Relaxed structures from a DFT study of B on Ge's site at the perfect screw dislocation in Ge (Fd-3m)

They can include metastable forms and reference structures, such as a clean host or a free molecule. Learned potentials proposed many of the starting structures, and made any amorphous part.

The defect in the dipole's cell (BGe575, charge +1), relaxed in r2SCAN:
576
Lattice="21.2816 -19.7002 2.0054 20.7081 19.7002 -2.014 0 0 16.0607" pbc="T T T"
Ge 30.17 10.242 -1.003
Ge 27.836 9.466 -0.775
Ge 13.864 6.904 -0.662
Ge 13.868 9.363 -0.728
Ge 16.186 10.203 -0.589
Ge 23.177 10.274 -0.573
Ge 16.184 12.666 -0.553
Ge 25.487 13.586 -0.612
Ge 18.554 6.136 -0.494
Ge 25.535 6.141 -0.547
Ge 20.87 6.975 -0.483
Ge 20.857 9.438 -0.53
Ge 23.167 12.741 -0.52
Ge 18.499 13.504 -0.478
Ge 25.574 3.668 -0.36
Ge 18.59 3.676 -0.343
Ge 18.475 15.965 -0.336
Ge 20.78 16.819 -0.317
Ge 20.715 19.277 -0.054
Ge 14.192 -0.472 0.049
Ge 16.453 0.378 -0.031
Ge 23.356 0.433 -0.018
Ge 40.805 0.401 0.003
Ge 5.836 0.472 0.083
Ge 27.718 -0.283 0.223
Ge 30.017 0.544 0.299
Ge 25.764 -3.651 0.42
Ge 14.115 -2.938 0.378
Ge 5.713 2.923 0.374
Ge 36.066 3.622 0.403
Ge 33.749 2.759 0.531
Ge 28.06 -2.753 0.577
Ge 8.044 3.676 0.629
Ge 11.825 -6.298 0.75
Ge 11.835 -3.876 0.669
Ge 8.043 6.157 0.732
Ge 30.454 -6.954 0.87
Ge 31.329 6.937 0.881
Ge 10.356 9.428 1.007
Ge 31.347 9.407 0.952
Ge 9.47 -6.994 1.084
Ge 10.357 6.959 1.089
Ge 32.772 -6.164 1.228
Ge 28.973 6.217 1.213
Ge 12.693 10.196 1.234
Ge 32.767 -3.684 1.333
Ge 28.917 3.782 1.299
Ge 26.677 10.281 1.281
Ge 26.673 12.752 1.343
Ge 7.063 -2.776 1.436
Ge 12.751 2.801 1.403
Ge 15.048 6.107 1.393
Ge 17.36 9.4 1.435
Ge 24.352 9.458 1.416
Ge 15.009 13.483 1.442
Ge 15.07 3.643 1.549
Ge 22.045 6.159 1.53
Ge 17.369 6.938 1.487
Ge 24.364 6.992 1.452
Ge 19.677 10.238 1.477
Ge 19.667 12.699 1.524
Ge 21.981 13.539 1.511
Ge 4.749 -3.643 1.56
Ge 35.1 -2.936 1.587
Ge 26.7 2.62 1.621
Ge 10.756 -0.567 1.678
Ge 19.77 2.857 1.698
Ge 22.08 3.695 1.674
Ge 21.95 16 1.661
Ge 34.964 -0.487 1.883
B 26.646 0.458 1.882
Ge 17.551 -0.451 2.036
Ge 24.684 -0.276 1.985
Ge 2.288 0.439 1.986
Ge 12.972 0.372 1.965
Ge 19.856 0.4 1.982
Ge 37.288 0.372 1.988
Ge 6.973 -0.339 2.113
Ge 20.037 -16.841 2.279
Ge 22.342 -15.984 2.298
Ge 22.281 -3.649 2.301
Ge 17.599 -2.911 2.282
Ge 24.584 -2.757 2.343
Ge 22.321 -13.523 2.439
Ge 19.974 -6.979 2.444
Ge 15.289 -3.755 2.386
Ge 37.251 2.822 2.361
Ge 4.541 3.743 2.387
Ge 17.656 -12.762 2.482
Ge 24.634 -12.68 2.513
Ge 17.654 -10.295 2.535
Ge 24.635 -10.217 2.548
Ge 19.973 -9.447 2.49
Ge 15.299 -6.216 2.529
Ge 22.29 -6.121 2.452
Ge 15.335 -13.607 2.575
Ge 26.956 -6.913 2.621
Ge 10.624 -2.894 2.616
Ge 12.976 -9.51 2.74
Ge 26.95 -9.372 2.688
Ge 12.984 -7.055 2.744
Ge 29.292 -3.637 2.687
Ge 32.54 3.64 2.665
Ge 29.29 -6.111 2.82
Ge 9.198 3.011 2.763
Ge 32.543 6.106 2.808
Ge 30.056 0.591 2.915
Ge 9.102 0.6 3.048
Ge 30.172 10.255 3.015
Ge 33.977 -7.05 3.232
Ge 8.298 -6.134 3.161
Ge 30.192 2.994 3.205
Ge 11.545 6.119 3.167
Ge 8.313 -3.658 3.282
Ge 11.55 3.647 3.314
Ge 27.845 7 3.278
Ge 13.861 9.399 3.294
Ge 27.843 9.464 3.266
Ge 31.605 -2.889 3.361
Ge 25.537 6.148 3.437
Ge 13.87 6.932 3.36
Ge 16.187 10.212 3.427
Ge 23.173 10.266 3.438
Ge 25.482 13.573 3.389
Ge 18.546 6.128 3.518
Ge 20.864 6.967 3.525
Ge 20.854 9.43 3.481
Ge 16.178 12.673 3.462
Ge 23.165 12.731 3.491
Ge 18.493 13.513 3.539
Ge 36.276 -3.757 3.59
Ge 3.543 -2.839 3.627
Ge 27.796 -0.23 3.61
Ge 16.265 2.818 3.614
Ge 25.566 3.676 3.554
Ge 38.584 -2.914 3.692
Ge 23.247 2.885 3.707
Ge 18.578 3.665 3.665
Ge 18.468 15.975 3.682
Ge 20.773 16.823 3.703
Ge 38.528 -0.454 3.937
Ge 23.367 0.427 3.931
Ge 3.378 -0.393 3.985
Ge 21.065 -0.414 3.994
Ge 16.315 0.37 3.99
Ge 33.933 0.366 4.016
Ge 40.83 0.4 3.989
Ge 20.691 19.28 3.989
Ge 13.993 -0.487 4.099
Ge 5.635 0.46 4.064
Ge 23.519 -16.806 4.279
Ge 18.857 -16.03 4.321
Ge 18.778 -3.722 4.303
Ge 21.085 -2.869 4.276
Ge 31.706 -0.563 4.303
Ge 18.796 -6.184 4.444
Ge 25.75 -3.623 4.4
Ge 14.112 -2.938 4.391
Ge 5.71 2.925 4.391
Ge 36.06 3.64 4.432
Ge 18.833 -13.566 4.468
Ge 25.807 -13.498 4.523
Ge 21.148 -12.718 4.456
Ge 21.145 -10.253 4.5
Ge 23.461 -9.407 4.539
Ge 16.481 -7.025 4.522
Ge 23.461 -6.94 4.484
Ge 28.023 -2.669 4.475
Ge 14.163 -12.788 4.63
Ge 16.48 -9.487 4.558
Ge 25.777 -6.092 4.582
Ge 11.779 -3.69 4.646
Ge 33.74 2.797 4.576
Ge 28.126 -12.68 4.696
Ge 14.165 -10.332 4.697
Ge 28.128 -10.221 4.71
Ge 7.988 3.864 4.684
Ge 11.78 -6.171 4.75
Ge 7.999 6.284 4.763
Ge 30.462 -6.978 4.889
Ge 31.355 6.947 4.884
Ge 30.455 -9.44 4.966
Ge 10.361 9.434 5.024
Ge 31.355 9.414 4.961
Ge 9.465 -6.975 5.108
Ge 10.353 6.973 5.1
Ge 32.817 -6.293 5.226
Ge 29.04 6.14 5.241
Ge 32.822 -3.873 5.304
Ge 29.041 3.66 5.339
Ge 12.691 10.213 5.279
Ge 26.66 10.303 5.291
Ge 7.073 -2.817 5.417
Ge 15.047 6.091 5.406
Ge 17.36 9.397 5.449
Ge 24.349 9.448 5.424
Ge 26.657 12.763 5.36
Ge 12.761 2.763 5.45
Ge 22.038 6.164 5.541
Ge 17.368 6.932 5.503
Ge 24.36 6.978 5.451
Ge 19.68 10.236 5.489
Ge 19.671 12.7 5.534
Ge 15.011 13.484 5.467
Ge 21.989 13.543 5.523
Ge 4.754 -3.664 5.561
Ge 35.103 -2.941 5.6
Ge 26.706 2.909 5.601
Ge 15.078 3.621 5.568
Ge 9.069 0.553 5.691
Ge 19.758 2.857 5.707
Ge 22.063 3.704 5.683
Ge 21.96 16.008 5.672
Ge 26.844 0.457 5.818
Ge 35.17 -0.477 5.924
Ge 19.855 0.399 5.95
Ge 17.562 -0.453 5.992
Ge 6.854 -0.388 5.978
Ge 24.522 -0.373 5.99
Ge 37.43 0.373 6.005
Ge 12.853 0.326 6.129
Ge 2.283 0.436 6.054
Ge 20.044 -16.843 6.289
Ge 22.349 -15.992 6.309
Ge 22.26 -3.678 6.321
Ge 17.594 -2.909 6.285
Ge 15.287 -3.756 6.403
Ge 24.571 -2.824 6.363
Ge 37.274 2.818 6.366
Ge 4.538 3.745 6.401
Ge 22.327 -13.529 6.452
Ge 17.655 -12.757 6.5
Ge 24.641 -12.684 6.527
Ge 19.97 -9.45 6.508
Ge 19.966 -6.987 6.463
Ge 15.303 -6.217 6.534
Ge 22.282 -6.141 6.47
Ge 15.337 -13.597 6.602
Ge 17.652 -10.293 6.552
Ge 24.635 -10.222 6.561
Ge 26.954 -6.935 6.625
Ge 29.25 -3.614 6.631
Ge 9.198 2.879 6.63
Ge 12.978 -9.498 6.723
Ge 26.959 -9.403 6.694
Ge 12.98 -7.036 6.708
Ge 32.505 3.636 6.712
Ge 29.27 -6.097 6.807
Ge 10.626 -3.022 6.778
Ge 32.523 6.111 6.832
Ge 31.713 -0.612 6.945
Ge 30.173 10.249 7.026
Ge 10.724 -0.611 7.063
Ge 8.277 -6.132 7.185
Ge 31.608 -3.021 7.224
Ge 11.525 6.113 7.176
Ge 27.837 7.023 7.247
Ge 33.971 -7.029 7.298
Ge 8.274 -3.66 7.329
Ge 11.509 3.638 7.298
Ge 13.868 9.363 7.302
Ge 27.838 9.475 7.252
Ge 30.194 2.874 7.374
Ge 13.864 6.903 7.369
Ge 16.186 10.203 7.442
Ge 23.179 10.269 7.45
Ge 25.488 13.585 7.416
Ge 18.556 6.135 7.534
Ge 25.525 6.187 7.462
Ge 20.871 6.975 7.543
Ge 20.858 9.438 7.498
Ge 16.183 12.666 7.478
Ge 23.169 12.737 7.506
Ge 36.274 -3.758 7.603
Ge 3.564 -2.842 7.632
Ge 16.282 2.826 7.64
Ge 25.542 3.728 7.609
Ge 18.499 13.504 7.552
Ge 38.578 -2.912 7.718
Ge 23.232 2.892 7.71
Ge 18.588 3.675 7.684
Ge 18.474 15.966 7.694
Ge 20.78 16.818 7.714
Ge 33.843 0.322 7.881
Ge 38.522 -0.457 8.005
Ge 3.517 -0.392 8.007
Ge 20.992 -0.416 8.006
Ge 27.85 -0.382 7.994
Ge 16.46 0.378 7.991
Ge 23.292 0.432 7.953
Ge 40.805 0.402 8.032
Ge 20.713 19.276 7.977
Ge 14.198 -0.471 8.075
Ge 5.835 0.473 8.113
Ge 23.514 -16.803 8.305
Ge 18.868 -16.023 8.331
Ge 18.763 -3.721 8.316
Ge 21.07 -2.873 8.291
Ge 30.063 0.55 8.318
Ge 25.756 -3.65 8.433
Ge 14.117 -2.937 8.406
Ge 5.713 2.924 8.405
Ge 36.069 3.622 8.434
Ge 18.84 -13.563 8.48
Ge 25.809 -13.495 8.547
Ge 21.153 -12.718 8.467
Ge 21.146 -10.256 8.513
Ge 16.468 -7.026 8.54
Ge 23.457 -6.952 8.501
Ge 18.784 -6.184 8.46
Ge 14.147 -12.777 8.649
Ge 16.473 -9.489 8.575
Ge 23.462 -9.414 8.554
Ge 25.775 -6.114 8.594
Ge 28.075 -2.806 8.575
Ge 33.755 2.757 8.558
Ge 14.146 -10.307 8.711
Ge 11.837 -3.874 8.699
Ge 8.044 3.677 8.659
Ge 28.121 -12.657 8.762
Ge 28.125 -10.201 8.754
Ge 11.827 -6.296 8.779
Ge 8.042 6.158 8.762
Ge 30.455 -6.95 8.89
Ge 31.351 6.967 8.911
Ge 30.459 -9.421 8.977
Ge 10.353 9.435 9.039
Ge 31.358 9.429 8.983
Ge 9.472 -6.989 9.113
Ge 10.355 6.964 9.12
Ge 28.997 6.275 9.244
Ge 32.773 -6.163 9.256
Ge 28.99 3.854 9.325
Ge 12.693 10.197 9.264
Ge 26.678 10.284 9.312
Ge 32.768 -3.684 9.358
Ge 12.752 2.8 9.434
Ge 15.05 6.106 9.424
Ge 24.351 9.465 9.447
Ge 26.674 12.755 9.373
Ge 7.064 -2.776 9.466
Ge 17.371 6.937 9.517
Ge 24.36 7.003 9.483
Ge 17.361 9.399 9.466
Ge 19.679 10.237 9.507
Ge 15.009 13.483 9.473
Ge 21.983 13.535 9.541
Ge 4.75 -3.644 9.589
Ge 35.102 -2.938 9.616
Ge 26.711 2.918 9.621
Ge 15.071 3.642 9.58
Ge 22.043 6.165 9.56
Ge 19.667 12.699 9.554
Ge 10.76 -0.566 9.709
Ge 19.763 2.858 9.728
Ge 22.07 3.702 9.706
Ge 21.951 15.997 9.691
Ge 34.978 -0.489 9.912
Ge 26.644 0.453 9.939
Ge 24.384 -0.391 10.023
Ge 2.286 0.438 10.017
Ge 12.979 0.372 9.995
Ge 19.848 0.401 10.013
Ge 37.296 0.372 10.018
Ge 17.546 -0.45 10.066
Ge 6.974 -0.34 10.143
Ge 20.038 -16.841 10.31
Ge 22.342 -15.984 10.328
Ge 22.243 -3.691 10.334
Ge 17.599 -2.91 10.312
Ge 15.29 -3.752 10.416
Ge 24.549 -2.839 10.378
Ge 37.253 2.822 10.392
Ge 4.541 3.744 10.418
Ge 22.321 -13.523 10.469
Ge 17.655 -12.766 10.512
Ge 24.634 -12.68 10.544
Ge 19.967 -9.459 10.521
Ge 19.959 -6.995 10.475
Ge 22.273 -6.152 10.484
Ge 15.335 -13.608 10.605
Ge 17.649 -10.301 10.566
Ge 24.635 -10.217 10.578
Ge 15.302 -6.212 10.559
Ge 10.626 -2.893 10.647
Ge 26.95 -9.37 10.717
Ge 26.956 -6.91 10.65
Ge 29.308 -3.64 10.718
Ge 32.545 3.636 10.695
Ge 12.985 -9.499 10.77
Ge 12.989 -7.046 10.774
Ge 29.293 -6.113 10.844
Ge 9.199 3.011 10.793
Ge 32.543 6.106 10.839
Ge 30.088 0.594 10.965
Ge 30.175 10.262 11.048
Ge 9.104 0.6 11.077
Ge 8.299 -6.132 11.192
Ge 30.194 3.003 11.25
Ge 11.545 6.12 11.197
Ge 33.976 -7.05 11.262
Ge 8.315 -3.656 11.312
Ge 11.55 3.647 11.344
Ge 27.847 7.012 11.317
Ge 13.861 9.399 11.324
Ge 27.844 9.474 11.3
Ge 31.618 -2.888 11.39
Ge 13.87 6.932 11.39
Ge 25.483 13.573 11.421
Ge 18.547 6.128 11.55
Ge 25.525 6.191 11.489
Ge 20.854 9.432 11.513
Ge 16.187 10.212 11.458
Ge 23.175 10.263 11.475
Ge 16.178 12.673 11.493
Ge 23.166 12.728 11.524
Ge 36.276 -3.757 11.622
Ge 16.265 2.818 11.647
Ge 25.548 3.733 11.63
Ge 20.864 6.969 11.559
Ge 18.493 13.512 11.569
Ge 38.584 -2.914 11.723
Ge 3.544 -2.84 11.657
Ge 23.24 2.892 11.735
Ge 18.578 3.665 11.7
Ge 18.468 15.974 11.713
Ge 20.774 16.821 11.733
Ge 27.963 -0.327 11.927
Ge 38.527 -0.455 11.973
Ge 3.378 -0.394 12.015
Ge 16.321 0.37 12.027
Ge 23.299 0.437 12.025
Ge 33.958 0.368 12.049
Ge 40.829 0.399 12.022
Ge 20.691 19.278 12.02
Ge 13.998 -0.487 12.133
Ge 21.016 -0.416 12.051
Ge 5.636 0.46 12.093
Ge 23.519 -16.806 12.31
Ge 18.771 -3.726 12.337
Ge 21.078 -2.874 12.314
Ge 31.74 -0.566 12.339
Ge 18.858 -16.03 12.352
Ge 14.115 -2.937 12.423
Ge 5.71 2.925 12.421
Ge 18.833 -13.566 12.499
Ge 21.148 -12.719 12.487
Ge 21.143 -10.255 12.531
Ge 23.457 -6.945 12.517
Ge 18.793 -6.187 12.477
Ge 25.746 -3.628 12.454
Ge 36.062 3.641 12.463
Ge 25.807 -13.497 12.554
Ge 16.48 -9.489 12.589
Ge 23.461 -9.411 12.572
Ge 16.478 -7.026 12.554
Ge 25.775 -6.098 12.614
Ge 28.061 -2.764 12.57
Ge 33.743 2.796 12.611
Ge 14.164 -12.79 12.661
Ge 28.127 -12.678 12.727
Ge 14.164 -10.332 12.728
Ge 28.127 -10.22 12.741
Ge 11.781 -3.688 12.677
Ge 7.988 3.863 12.714
Ge 11.782 -6.169 12.782
Ge 7.999 6.284 12.793
Ge 30.458 -6.965 12.928
Ge 31.353 6.944 12.916
Ge 30.453 -9.43 12.998
Ge 31.355 9.412 12.992
Ge 9.466 -6.97 13.14
Ge 10.352 6.974 13.129
Ge 10.36 9.437 13.055
Ge 32.817 -6.293 13.257
Ge 32.825 -3.874 13.336
Ge 29.038 6.138 13.275
Ge 12.69 10.213 13.309
Ge 26.659 10.304 13.328
Ge 7.073 -2.818 13.448
Ge 29.039 3.657 13.385
Ge 15.047 6.091 13.436
Ge 26.656 12.763 13.393
Ge 12.761 2.762 13.48
Ge 17.368 6.932 13.534
Ge 24.359 6.98 13.515
Ge 17.36 9.397 13.479
Ge 24.348 9.45 13.47
Ge 19.68 10.236 13.521
Ge 15.011 13.484 13.498
Ge 4.755 -3.664 13.591
Ge 35.104 -2.94 13.632
Ge 26.705 2.906 13.648
Ge 15.078 3.621 13.599
Ge 22.037 6.165 13.576
Ge 19.672 12.7 13.565
Ge 21.989 13.543 13.554
Ge 9.069 0.553 13.72
Ge 19.762 2.857 13.742
Ge 22.067 3.707 13.723
Ge 21.96 16.007 13.702
Ge 17.559 -0.452 14.04
Ge 35.167 -0.477 13.969
Ge 6.854 -0.388 14.008
Ge 24.524 -0.371 14.041
Ge 19.85 0.401 14.018
Ge 37.428 0.372 14.043
Ge 26.849 0.466 14.002
Ge 2.283 0.435 14.084
Ge 12.853 0.326 14.16
Ge 20.044 -16.844 14.321
Ge 22.349 -15.993 14.34
Ge 17.594 -2.909 14.321
Ge 15.287 -3.757 14.436
Ge 22.26 -3.677 14.357
Ge 24.571 -2.823 14.414
Ge 37.273 2.818 14.398
Ge 4.538 3.743 14.431
Ge 22.327 -13.53 14.483
Ge 17.656 -12.756 14.531
Ge 19.97 -9.451 14.539
Ge 19.966 -6.987 14.495
Ge 22.281 -6.141 14.503
Ge 15.338 -13.597 14.634
Ge 24.641 -12.685 14.559
Ge 17.652 -10.293 14.583
Ge 24.634 -10.223 14.594
Ge 15.302 -6.217 14.567
Ge 26.958 -9.405 14.726
Ge 12.979 -7.037 14.739
Ge 26.95 -6.937 14.66
Ge 29.252 -3.616 14.722
Ge 9.198 2.879 14.66
Ge 32.496 3.631 14.744
Ge 12.978 -9.5 14.755
Ge 10.626 -3.022 14.809
Ge 29.264 -6.097 14.86
Ge 32.52 6.104 14.863
Ge 31.678 -0.613 14.982
Ge 10.723 -0.611 15.093
Ge 8.277 -6.131 15.218
Ge 11.525 6.112 15.205
Ge 33.971 -7.029 15.33
Ge 31.616 -3.023 15.258
Ge 11.509 3.638 15.328
Ge 27.833 7.012 15.285
Ge 8.274 -3.66 15.361
Ge 30.186 2.862 15.418
Ge 36.273 -3.758 15.636
Ge 38.578 -2.913 15.749
Ge 3.565 -2.842 15.663
Ge 16.283 2.826 15.672
Ge 23.246 2.882 15.738
Ge 33.818 0.323 15.915
Ge 38.522 -0.458 16.04
Ge 3.518 -0.392 16.037
Ge 21.038 -0.408 16.058
Ge 23.514 -16.804 16.336
Ge 18.769 -3.717 16.349
Ge 21.076 -2.865 16.327
Ge 18.867 -16.023 16.362
Ge 18.84 -13.562 16.512
Ge 21.153 -12.718 16.498
Ge 21.146 -10.256 16.545
Ge 23.459 -6.95 16.533
Ge 18.787 -6.18 16.492
Ge 25.809 -13.496 16.578
Ge 16.473 -9.489 16.606
Ge 23.461 -9.412 16.586
Ge 16.471 -7.026 16.572
Ge 25.774 -6.113 16.627
Ge 14.144 -12.779 16.681
Ge 14.146 -10.31 16.742
Ge 28.121 -12.658 16.792
Ge 28.125 -10.203 16.786
Ge 30.459 -9.425 17.011
